Relaxed structures from a DFT study of Ni on Ga's site at the threading edge (a-type) dislocation in GaN (P63mc)

They can include metastable forms and reference structures, such as a clean host or a free molecule. Learned potentials proposed many of the starting structures, and made any amorphous part.

The defect in the dipole's cell (Ga339N340Ni, charge -1, net moment 2 μB), relaxed in r2SCAN:
680
Lattice="27.1054 0 -0.0001 1.511 27.6512 -0.0001 0 0 10.3674" pbc="T T T"
Ga 16.189 1.611 0.001
Ga 19.52 1.55 0.001
Ga 22.858 1.599 0.002
Ga 12.819 1.77 0.002
Ga 26.246 1.751 0.004
Ga 2.555 1.935 0.004
Ga 9.426 1.948 0.002
Ga 5.995 2.123 0
Ga 17.882 4.291 0
Ga 21.162 4.277 0.001
Ga 24.465 4.351 0
Ga 4.121 4.736 0.005
Ga 7.867 4.755 0.005
Ga 19.523 7.012 0
Ga 22.72 7.033 0.001
Ga 16.334 7.075 -0.001
Ga 25.911 7.144 0
Ga 1.946 7.352 0.001
Ga 10.043 7.404 -0.001
Ga 17.974 9.807 0.001
Ga 21.075 9.771 0.002
Ga 24.166 9.849 0.005
Ga 14.912 9.946 0.001
Ga 27.195 10.046 0.006
Ga 11.897 10.135 0.002
Ga 3.012 10.378 0.001
Ga 8.97 10.419 0
Ga 22.581 12.563 0.002
Ga 25.587 12.767 0.005
Ga 13.505 12.902 -0.001
Ga 1.442 13.061 0.005
Ga 10.529 13.128 0.002
Ga 4.451 13.269 0.005
Ga 7.515 13.29 0.004
Ga 24.014 15.469 0.002
Ga 26.976 15.773 0.007
Ga 12.085 15.868 0.001
Ga 2.893 15.977 0.008
Ga 9.049 16.018 0.006
Ga 5.969 16.059 0.007
Ga 25.316 18.48 0.017
Ga 13.709 18.609 0
Ga 1.264 18.685 0.011
Ga 10.627 18.75 0.005
Ga 4.375 18.798 0.009
Ga 7.507 18.818 0.007
Ga 23.155 21.113 0.017
Ga 26.486 21.334 0.005
Ga 12.341 21.45 -0.001
Ga 2.65 21.49 0.007
Ga 9.118 21.544 0.003
Ga 5.891 21.559 0.005
Ga 21.026 23.698 0.001
Ga 17.535 23.89 0.007
Ga 24.534 23.901 0.009
Ga 14.147 24.076 -0.001
Ga 27.944 24.098 0.006
Ga 4.195 24.243 0.004
Ga 10.809 24.228 0.001
Ga 7.506 24.286 0.003
Ga 19.345 26.49 0
Ga 22.716 26.49 0.002
Ga 15.942 26.661 0.002
Ga 26.135 26.659 0.006
Ga 2.441 26.841 0.005
Ga 12.554 26.839 0.002
Ga 5.834 26.994 0.003
Ga 9.176 26.993 0.002
N 17.976 9.81 1.946
N 21.079 9.771 1.946
N 24.174 9.85 1.948
N 14.906 9.954 1.948
N 11.878 10.148 1.948
N 27.212 10.053 1.948
N 3.035 10.378 1.93
N 8.943 10.422 1.929
N 5.988 10.653 1.906
N 19.526 12.547 1.932
N 22.58 12.564 1.936
N 16.503 12.701 1.937
N 25.582 12.775 1.943
N 13.509 12.918 1.944
N 1.436 13.07 1.943
N 10.533 13.139 1.941
N 4.438 13.296 1.936
N 7.526 13.317 1.935
N 21.049 15.249 1.91
N 18.05 15.421 1.917
N 24.018 15.474 1.933
N 15.086 15.688 1.938
N 26.972 15.788 1.947
N 12.088 15.883 1.943
N 2.885 15.994 1.946
N 9.058 16.034 1.944
N 5.969 16.072 1.946
N 19.632 18.041 1.866
N 22.455 18.127 1.897
N 16.709 18.444 1.926
N 25.347 18.501 1.95
N 13.69 18.624 1.941
N 10.624 18.76 1.948
N 18.593 21.24 1.861
N 15.495 21.304 1.938
N 19.523 1.531 1.966
N 16.191 1.591 1.967
N 22.858 1.573 1.968
N 26.25 1.723 1.968
N 12.813 1.753 1.967
N 2.56 1.911 1.971
N 9.419 1.93 1.97
N 5.994 2.091 1.977
N 17.882 4.277 1.962
N 21.165 4.262 1.962
N 24.473 4.332 1.964
N 14.585 4.373 1.964
N 0.731 4.493 1.968
N 11.24 4.539 1.967
N 4.168 4.709 1.976
N 7.817 4.73 1.976
N 19.524 7.005 1.956
N 22.735 7.026 1.957
N 16.322 7.072 1.956
N 25.957 7.14 1.959
N 13.12 7.214 1.958
N 2.093 7.36 1.957
N 9.892 7.416 1.957
N 5.211 7.798 1.956
N 6.78 7.81 1.957
N 1.277 18.698 1.951
N 4.38 18.804 1.952
N 7.509 18.823 1.951
N 23.283 21.115 1.953
N 26.539 21.338 1.951
N 2.669 21.485 1.958
N 9.111 21.541 1.955
N 12.312 21.452 1.95
N 5.895 21.554 1.957
N 21.029 23.649 1.982
N 17.5 23.912 1.969
N 24.547 23.875 1.973
N 14.13 24.068 1.96
N 27.955 24.078 1.966
N 4.199 24.225 1.965
N 10.804 24.215 1.962
N 7.505 24.272 1.964
N 19.35 26.467 1.971
N 22.715 26.459 1.973
N 15.931 26.65 1.966
N 26.138 26.629 1.97
N 2.443 26.814 1.968
N 12.549 26.82 1.965
N 5.831 26.971 1.97
N 9.177 26.972 1.969
Ni 19.692 19.851 2.523
Ga 17.851 0.672 2.593
Ga 21.193 0.666 2.594
Ga 14.468 0.832 2.594
Ga 24.583 0.816 2.596
Ga 0.887 0.999 2.598
Ga 11.083 1.007 2.595
Ga 4.308 1.172 2.595
Ga 7.679 1.175 2.594
Ga 16.217 3.437 2.594
Ga 19.521 3.377 2.594
Ga 22.831 3.418 2.595
Ga 12.88 3.591 2.595
Ga 26.185 3.561 2.596
Ga 2.483 3.751 2.601
Ga 9.498 3.772 2.599
Ga 5.995 3.969 2.601
Ga 17.908 6.12 2.594
Ga 21.135 6.104 2.595
Ga 14.685 6.217 2.594
Ga 24.374 6.173 2.595
Ga 0.529 6.33 2.595
Ga 11.449 6.38 2.594
Ga 3.818 6.533 2.597
Ga 8.175 6.556 2.597
Ga 19.52 8.845 2.595
Ga 16.401 8.915 2.596
Ga 22.651 8.865 2.597
Ga 25.759 8.977 2.6
Ga 13.324 9.059 2.597
Ga 1.701 9.187 2.602
Ga 10.292 9.25 2.6
Ga 4.611 9.556 2.595
Ga 7.378 9.573 2.594
Ga 17.978 11.645 2.592
Ga 21.059 11.603 2.592
Ga 24.136 11.683 2.597
Ga 14.946 11.801 2.592
Ga 27.152 11.898 2.597
Ga 11.948 12.002 2.594
Ga 3.006 12.201 2.598
Ga 8.974 12.245 2.596
Ga 5.988 12.41 2.597
Ga 19.511 14.369 2.581
Ga 22.584 14.381 2.592
Ga 16.504 14.542 2.584
Ga 25.579 14.612 2.596
Ga 13.53 14.771 2.59
Ga 1.434 14.904 2.599
Ga 10.533 14.973 2.594
Ga 4.445 15.102 2.6
Ga 7.508 15.123 2.598
Ga 21.041 17.045 2.571
Ga 18.088 17.255 2.57
Ga 23.992 17.296 2.599
Ga 15.148 17.54 2.584
Ga 26.922 17.627 2.604
Ga 12.123 17.723 2.591
Ga 2.854 17.818 2.6
Ga 5.951 17.894 2.598
Ga 9.054 17.859 2.596
Ga 17.017 20.28 2.572
Ga 25.017 20.315 2.595
Ga 13.865 20.458 2.581
Ga 28.201 20.521 2.592
Ga 4.301 20.631 2.594
Ga 10.692 20.591 2.589
Ga 7.502 20.653 2.593
Ga 19.164 22.914 2.592
Ga 22.88 22.91 2.609
Ga 15.766 23.123 2.579
Ga 26.312 23.152 2.597
Ga 2.56 23.312 2.594
Ga 12.433 23.282 2.587
Ga 5.864 23.386 2.594
Ga 9.144 23.374 2.591
Ga 21.029 25.54 2.592
Ga 17.593 25.729 2.592
Ga 24.466 25.713 2.593
Ga 14.204 25.899 2.59
Ga 27.884 25.908 2.595
Ga 4.167 26.063 2.595
Ga 7.505 26.114 2.593
Ga 10.836 26.055 2.592
Ga 22.039 19.829 2.714
N 19.747 19.783 4.355
N 17.912 6.124 4.548
N 21.129 6.11 4.548
N 14.709 6.216 4.547
N 24.35 6.178 4.548
N 0.45 6.322 4.545
N 11.533 6.367 4.544
N 3.563 6.491 4.526
N 8.437 6.513 4.526
N 19.517 8.838 4.539
N 16.403 8.903 4.539
N 22.645 8.857 4.54
N 13.339 9.04 4.539
N 25.745 8.964 4.54
N 1.665 9.164 4.537
N 10.333 9.225 4.537
N 4.54 9.54 4.507
N 7.454 9.557 4.507
N 17.968 11.625 4.531
N 21.059 11.587 4.531
N 24.145 11.665 4.535
N 14.934 11.776 4.534
N 27.165 11.873 4.538
N 11.942 11.978 4.538
N 3.006 12.192 4.529
N 8.979 12.236 4.528
N 5.99 12.372 4.518
N 19.502 14.341 4.514
N 22.596 14.36 4.523
N 16.481 14.509 4.522
N 25.607 14.578 4.533
N 13.513 14.745 4.534
N 1.45 14.887 4.537
N 10.522 14.958 4.535
N 4.456 15.082 4.534
N 7.501 15.104 4.533
N 21.056 17.015 4.488
N 18.047 17.203 4.497
N 24.037 17.247 4.521
N 15.13 17.514 4.528
N 26.943 17.607 4.543
N 12.111 17.707 4.538
N 2.867 17.805 4.543
N 9.047 17.848 4.54
N 5.952 17.885 4.542
N 22.266 19.833 4.55
N 16.981 20.273 4.529
N 25.108 20.327 4.541
N 1.132 20.526 4.548
N 13.85 20.456 4.54
N 4.313 20.635 4.549
N 10.684 20.591 4.545
N 7.502 20.656 4.548
N 17.847 0.696 4.561
N 21.196 0.695 4.562
N 14.468 0.859 4.558
N 24.587 0.854 4.559
N 0.889 1.034 4.561
N 11.082 1.035 4.56
N 4.314 1.209 4.566
N 7.674 1.209 4.565
N 19.52 3.394 4.555
N 22.829 3.439 4.556
N 16.217 3.454 4.555
N 12.887 3.607 4.556
N 26.178 3.584 4.557
N 2.471 3.768 4.564
N 9.511 3.784 4.564
N 5.996 4.03 4.577
N 19.179 22.954 4.563
N 22.897 22.964 4.575
N 15.759 23.148 4.552
N 26.323 23.189 4.564
N 2.567 23.338 4.558
N 12.427 23.301 4.553
N 5.866 23.405 4.555
N 9.141 23.391 4.554
N 21.033 25.568 4.569
N 17.595 25.756 4.56
N 24.475 25.763 4.56
N 14.199 25.932 4.556
N 27.89 25.951 4.559
N 4.173 26.097 4.56
N 7.505 26.139 4.558
N 10.829 26.084 4.558
Ga 4.885 7.716 5.091
Ga 7.111 7.733 5.092
Ga 19.625 18.082 5.133
Ga 18.709 21.12 5.141
Ga 19.521 1.549 5.185
Ga 16.19 1.61 5.184
Ga 22.858 1.598 5.186
Ga 12.818 1.772 5.186
Ga 26.247 1.753 5.187
Ga 2.556 1.937 5.187
Ga 9.426 1.95 5.186
Ga 5.995 2.124 5.184
Ga 17.882 4.29 5.184
Ga 21.162 4.277 5.184
Ga 14.593 4.385 5.182
Ga 24.465 4.35 5.184
Ga 0.71 4.508 5.182
Ga 11.262 4.548 5.18
Ga 4.122 4.736 5.188
Ga 7.866 4.756 5.188
Ga 19.523 7.011 5.184
Ga 22.72 7.032 5.185
Ga 16.335 7.074 5.183
Ga 25.911 7.143 5.184
Ga 13.167 7.211 5.181
Ga 1.947 7.351 5.184
Ga 10.043 7.404 5.183
Ga 17.975 9.806 5.185
Ga 21.075 9.771 5.186
Ga 24.166 9.847 5.189
Ga 14.911 9.943 5.185
Ga 27.196 10.042 5.189
Ga 11.897 10.134 5.186
Ga 3.013 10.377 5.184
Ga 8.97 10.419 5.183
Ga 5.99 10.577 5.173
Ga 19.521 12.543 5.181
Ga 22.581 12.562 5.187
Ga 16.495 12.688 5.181
Ga 25.593 12.758 5.188
Ga 13.504 12.9 5.182
Ga 1.444 13.059 5.188
Ga 10.529 13.127 5.186
Ga 4.452 13.268 5.188
Ga 7.515 13.289 5.188
Ga 21.042 15.261 5.174
Ga 18.044 15.41 5.171
Ga 24.033 15.452 5.188
Ga 15.082 15.668 5.175
Ga 26.981 15.769 5.188
Ga 12.082 15.867 5.185
Ga 2.896 15.976 5.191
Ga 9.048 16.017 5.189
Ga 5.97 16.058 5.19
Ga 22.457 18.105 5.189
Ga 16.727 18.424 5.158
Ga 25.341 18.488 5.183
Ga 13.696 18.61 5.181
Ga 1.281 18.688 5.193
Ga 10.622 18.75 5.187
Ga 4.382 18.798 5.192
Ga 7.508 18.818 5.19
Ga 23.39 21.136 5.186
Ga 15.502 21.304 5.179
Ga 26.583 21.35 5.193
Ga 2.683 21.495 5.189
Ga 9.112 21.546 5.187
Ga 12.314 21.454 5.183
Ga 5.899 21.561 5.189
Ga 21.037 23.669 5.191
Ga 17.515 23.906 5.181
Ga 24.555 23.922 5.193
Ga 14.135 24.088 5.182
Ga 27.959 24.113 5.19
Ga 4.202 24.249 5.188
Ga 10.805 24.233 5.184
Ga 7.507 24.289 5.187
Ga 19.347 26.484 5.183
Ga 22.718 26.485 5.184
Ga 15.937 26.667 5.187
Ga 26.141 26.666 5.188
Ga 2.445 26.847 5.189
Ga 12.551 26.844 5.186
Ga 5.836 26.997 5.186
Ga 9.175 26.996 5.185
N 17.882 4.277 7.146
N 21.165 4.262 7.146
N 24.473 4.333 7.148
N 14.586 4.372 7.147
N 19.524 7.006 7.139
N 22.734 7.027 7.141
N 16.323 7.072 7.14
N 25.956 7.141 7.142
N 13.12 7.213 7.142
N 2.094 7.36 7.141
N 9.892 7.416 7.141
N 5.212 7.798 7.14
N 6.781 7.81 7.141
N 17.977 9.812 7.13
N 21.079 9.774 7.13
N 24.172 9.853 7.132
N 14.906 9.953 7.132
N 11.878 10.147 7.131
N 27.213 10.051 7.132
N 3.036 10.377 7.114
N 8.943 10.421 7.113
N 5.989 10.653 7.09
N 19.527 12.554 7.116
N 22.576 12.575 7.121
N 16.503 12.701 7.122
N 25.585 12.771 7.128
N 13.509 12.917 7.128
N 1.437 13.068 7.127
N 10.533 13.138 7.125
N 4.439 13.295 7.12
N 7.527 13.317 7.119
N 21.039 15.283 7.093
N 18.047 15.422 7.105
N 24.028 15.466 7.121
N 15.083 15.686 7.12
N 26.976 15.783 7.13
N 12.087 15.882 7.127
N 2.888 15.992 7.13
N 9.058 16.034 7.128
N 5.971 16.071 7.13
N 19.578 18.102 7.057
N 22.494 18.114 7.102
N 16.691 18.442 7.102
N 25.369 18.502 7.128
N 13.682 18.625 7.125
N 1.29 18.699 7.135
N 4.386 18.804 7.136
N 7.51 18.824 7.135
N 10.621 18.76 7.131
N 18.566 21.157 7.089
N 23.502 21.183 7.13
N 15.47 21.309 7.133
N 26.602 21.348 7.149
N 2.69 21.489 7.144
N 9.11 21.542 7.14
N 12.304 21.454 7.137
N 5.902 21.555 7.142
N 17.501 23.891 7.146
N 14.127 24.07 7.144
N 4.203 24.229 7.149
N 10.803 24.217 7.146
N 7.507 24.274 7.148
N 12.55 26.821 7.15
N 19.521 1.53 7.15
N 16.192 1.588 7.151
N 22.858 1.573 7.152
N 26.252 1.727 7.152
N 12.815 1.75 7.151
N 2.561 1.913 7.155
N 9.42 1.93 7.154
N 5.994 2.091 7.161
N 0.731 4.495 7.151
N 11.241 4.538 7.151
N 4.168 4.709 7.16
N 7.817 4.73 7.16
N 21.037 23.635 7.163
N 24.569 23.904 7.158
N 27.965 24.088 7.151
N 19.35 26.46 7.155
N 22.717 26.459 7.156
N 15.935 26.642 7.151
N 26.144 26.638 7.153
N 2.446 26.818 7.152
N 5.832 26.972 7.154
N 9.178 26.973 7.153
Ga 19.913 19.935 7.617
Ga 22.147 19.955 7.62
Ga 21.035 17.088 7.739
Ga 18.063 17.253 7.744
Ga 17.85 0.668 7.776
Ga 21.192 0.666 7.777
Ga 14.471 0.827 7.778
Ga 24.585 0.822 7.78
Ga 0.889 1.002 7.782
Ga 11.083 1.007 7.78
Ga 4.308 1.173 7.779
Ga 7.68 1.176 7.778
Ga 16.217 3.436 7.777
Ga 19.52 3.377 7.778
Ga 22.83 3.419 7.779
Ga 12.881 3.59 7.778
Ga 26.185 3.564 7.78
Ga 2.483 3.752 7.785
Ga 9.498 3.772 7.783
Ga 5.995 3.969 7.785
Ga 17.908 6.12 7.778
Ga 21.135 6.104 7.778
Ga 14.686 6.216 7.778
Ga 24.374 6.174 7.779
Ga 0.529 6.331 7.779
Ga 11.449 6.38 7.777
Ga 3.819 6.533 7.781
Ga 8.175 6.556 7.781
Ga 19.52 8.847 7.779
Ga 16.402 8.916 7.779
Ga 22.65 8.866 7.781
Ga 25.758 8.979 7.784
Ga 13.324 9.059 7.781
Ga 1.701 9.187 7.786
Ga 10.292 9.249 7.784
Ga 4.611 9.556 7.779
Ga 7.379 9.573 7.778
Ga 17.98 11.648 7.775
Ga 21.058 11.607 7.776
Ga 24.133 11.688 7.78
Ga 14.946 11.8 7.777
Ga 27.153 11.896 7.782
Ga 11.948 12.001 7.778
Ga 3.007 12.2 7.781
Ga 8.974 12.244 7.78
Ga 5.989 12.409 7.781
Ga 19.513 14.377 7.765
Ga 22.575 14.397 7.772
Ga 16.501 14.541 7.769
Ga 25.584 14.606 7.781
Ga 13.528 14.77 7.773
Ga 1.437 14.901 7.781
Ga 10.532 14.972 7.778
Ga 4.447 15.101 7.784
Ga 7.508 15.122 7.782
Ga 24.017 17.289 7.777
Ga 15.136 17.537 7.765
Ga 26.936 17.623 7.78
Ga 12.118 17.722 7.775
Ga 2.862 17.816 7.784
Ga 5.953 17.893 7.782
Ga 9.054 17.858 7.78
Ga 16.972 20.264 7.756
Ga 25.095 20.315 7.792
Ga 1.127 20.522 7.784
Ga 13.85 20.457 7.772
Ga 4.312 20.631 7.781
Ga 10.688 20.591 7.776
Ga 7.504 20.653 7.779
Ga 19.154 22.905 7.757
Ga 22.914 22.92 7.779
Ga 15.758 23.122 7.767
Ga 26.322 23.159 7.776
Ga 2.565 23.315 7.778
Ga 12.431 23.283 7.772
Ga 5.866 23.387 7.778
Ga 9.144 23.375 7.776
Ga 21.031 25.534 7.771
Ga 17.597 25.716 7.776
Ga 24.473 25.728 7.781
Ga 14.203 25.899 7.776
Ga 27.887 25.914 7.781
Ga 4.169 26.066 7.779
Ga 7.506 26.115 7.778
Ga 10.836 26.056 7.776
N 17.845 0.699 9.744
N 21.197 0.697 9.745
N 24.585 0.849 9.744
N 14.469 0.854 9.742
N 0.887 1.03 9.746
N 11.083 1.032 9.744
N 4.313 1.207 9.75
N 7.675 1.207 9.749
N 19.52 3.395 9.739
N 22.829 3.44 9.74
N 16.217 3.455 9.739
N 12.887 3.605 9.739
N 26.178 3.583 9.741
N 2.471 3.766 9.748
N 9.511 3.783 9.748
N 17.912 6.125 9.731
N 21.129 6.11 9.732
N 14.709 6.217 9.73
N 24.35 6.178 9.732
N 0.449 6.322 9.729
N 11.533 6.367 9.728
N 3.563 6.491 9.71
N 8.437 6.513 9.71
N 19.517 8.839 9.723
N 16.403 8.904 9.723
N 22.645 8.858 9.724
N 13.341 9.042 9.723
N 25.744 8.965 9.724
N 1.664 9.166 9.721
N 10.333 9.225 9.72
N 4.539 9.54 9.691
N 7.454 9.558 9.691
N 17.968 11.627 9.714
N 21.058 11.588 9.715
N 24.144 11.668 9.718
N 14.938 11.781 9.718
N 27.16 11.88 9.722
N 11.943 11.979 9.721
N 3.004 12.194 9.713
N 8.979 12.237 9.712
N 5.99 12.373 9.701
N 19.501 14.342 9.696
N 22.593 14.362 9.702
N 16.493 14.524 9.707
N 25.592 14.595 9.719
N 13.518 14.747 9.718
N 1.444 14.89 9.721
N 10.523 14.96 9.719
N 4.453 15.084 9.718
N 7.5 15.105 9.717
N 21.043 17.001 9.652
N 18.083 17.241 9.674
N 23.989 17.287 9.707
N 15.149 17.518 9.712
N 26.918 17.613 9.725
N 12.12 17.71 9.722
N 2.855 17.808 9.727
N 9.049 17.849 9.725
N 5.948 17.887 9.726
N 20.236 19.85 9.674
N 21.801 19.864 9.688
N 17.128 20.25 9.71
N 13.9 20.453 9.73
N 28.177 20.523 9.742
N 4.294 20.636 9.736
N 10.7 20.591 9.732
N 7.501 20.656 9.734
N 19.215 22.953 9.722
N 15.782 23.135 9.736
N 26.297 23.174 9.744
N 2.556 23.332 9.742
N 12.436 23.297 9.736
N 5.862 23.403 9.739
N 9.143 23.389 9.738
N 21.032 25.583 9.749
N 17.602 25.744 9.743
N 24.466 25.751 9.749
N 14.205 25.923 9.741
N 27.884 25.94 9.745
N 4.17 26.093 9.745
N 7.505 26.136 9.743
N 10.831 26.081 9.742
N 5.995 4.029 9.761
N 24.924 20.307 9.752
N 22.854 22.953 9.752
Ga 4.885 7.717 10.275
Ga 7.111 7.733 10.275
Ga 19.656 18.089 10.344
Ga 14.592 4.385 10.366
Ga 0.71 4.507 10.366
Ga 11.263 4.547 10.364
Ga 13.167 7.212 10.365
Ga 5.99 10.578 10.357
Ga 19.52 12.543 10.365
Ga 16.499 12.696 10.364
Ga 21.04 15.255 10.359
Ga 18.058 15.427 10.354
Ga 15.086 15.67 10.362
Ga 22.4 18.119 10.353
Ga 16.746 18.42 10.358
Ga 18.869 21.112 10.35
Ga 15.585 21.287 10.359
